Relaxed structures from a DFT study of Sc4C3 (I-43d)

They can include metastable forms and reference structures, such as a clean host or a free molecule. Learned potentials proposed many of the starting structures, and made any amorphous part.

A crystal (Sc4C3), relaxed in rev-vdW-DF2:
{"group": "I-43d", "cell": {"a": 7.171}, "sites": [["C", "12b", 0, 0.25, 0.875], ["Sc", "16c", 0.0507, 0.4493, 0.5507]]}
